Relaxed crystal structures

TlSrO2 (Cmmm), relaxed in r2SCAN:
{"group": "Cmmm", "cell": {"a": 7.368, "b": 10.167, "c": 3.58}, "sites": [["Tl", "2a", 0, 0, 0], ["Tl", "2b", 0.5, 0, 0], ["Sr", "4f", 0.25, 0.25, 0.5], ["O", "4h", 0.2095, 0, 0.5], ["O", "4i", 0, 0.2315, 0]]}
